Relaxed crystal structures

Sc3CoP2 (Pnma), relaxed in r2SCAN:
{"group": "Pnma", "cell": {"a": 10.141, "b": 3.797, "c": 10.433}, "sites": [["Sc", "4c", 0.0582, 0.25, 0.1232], ["Sc", "4c", 0.2114, 0.25, 0.8044], ["Sc", "4c", 0.3828, 0.25, 0.0582], ["Co", "4c", 0.1336, 0.25, 0.3577], ["P", "4c", 0.3084, 0.25, 0.4941], ["P", "4c", 0.4772, 0.25, 0.8123]]}

Sm3CoGa2 (Pnma), relaxed in r2SCAN:
{"group": "Pnma", "cell": {"a": 11.995, "b": 4.367, "c": 10.974}, "sites": [["Sm", "4c", 0.0517, 0.25, 0.1284], ["Sm", "4c", 0.2305, 0.25, 0.799], ["Sm", "4c", 0.3793, 0.25, 0.067], ["Co", "4c", 0.124, 0.25, 0.3796], ["Ga", "4c", 0.3035, 0.25, 0.4961], ["Ga", "4c", 0.482, 0.25, 0.8166]]}

Nd3CoGe2 (Pnma), relaxed in r2SCAN:
{"group": "Pnma", "cell": {"a": 11.939, "b": 4.289, "c": 11.55}, "sites": [["Nd", "4c", 0.055, 0.25, 0.1307], ["Nd", "4c", 0.2205, 0.25, 0.8008], ["Nd", "4c", 0.3795, 0.25, 0.06], ["Co", "4c", 0.1319, 0.25, 0.3742], ["Ge", "4c", 0.306, 0.25, 0.4947], ["Ge", "4c", 0.4771, 0.25, 0.8179]]}

Th3CoSi2 (Pnma), relaxed in r2SCAN:
{"group": "Pnma", "cell": {"a": 11.853, "b": 4.148, "c": 11.464}, "sites": [["Th", "4c", 0.0546, 0.25, 0.123], ["Th", "4c", 0.2146, 0.25, 0.7962], ["Th", "4c", 0.3839, 0.25, 0.0591], ["Co", "4c", 0.133, 0.25, 0.3632], ["Si", "4c", 0.2993, 0.25, 0.4955], ["Si", "4c", 0.4704, 0.25, 0.8139]]}

Nd3CoP2 (Pnma), relaxed in r2SCAN:
{"group": "Pnma", "cell": {"a": 11.293, "b": 4.091, "c": 11.61}, "sites": [["Nd", "4c", 0.0606, 0.25, 0.1254], ["Nd", "4c", 0.2043, 0.25, 0.8048], ["Nd", "4c", 0.3854, 0.25, 0.0604], ["Co", "4c", 0.1326, 0.25, 0.3631], ["P", "4c", 0.3019, 0.25, 0.489], ["P", "4c", 0.4633, 0.25, 0.8167]]}

Dy3NiSi2 (Pnma), relaxed in r2SCAN:
{"group": "Pnma", "cell": {"a": 11.257, "b": 4.102, "c": 11.228}, "sites": [["Dy", "4c", 0.0595, 0.25, 0.1249], ["Dy", "4c", 0.2154, 0.25, 0.8032], ["Dy", "4c", 0.3822, 0.25, 0.0576], ["Ni", "4c", 0.1284, 0.25, 0.3651], ["Si", "4c", 0.3025, 0.25, 0.4934], ["Si", "4c", 0.4749, 0.25, 0.8136]]}

Dy3FeSi2 (Pnma), relaxed in r2SCAN:
{"group": "Pnma", "cell": {"a": 11.414, "b": 4.132, "c": 11.157}, "sites": [["Dy", "4c", 0.0551, 0.25, 0.1223], ["Dy", "4c", 0.2148, 0.25, 0.7977], ["Dy", "4c", 0.3794, 0.25, 0.0588], ["Fe", "4c", 0.1299, 0.25, 0.3663], ["Si", "4c", 0.3037, 0.25, 0.4931], ["Si", "4c", 0.4742, 0.25, 0.8155]]}
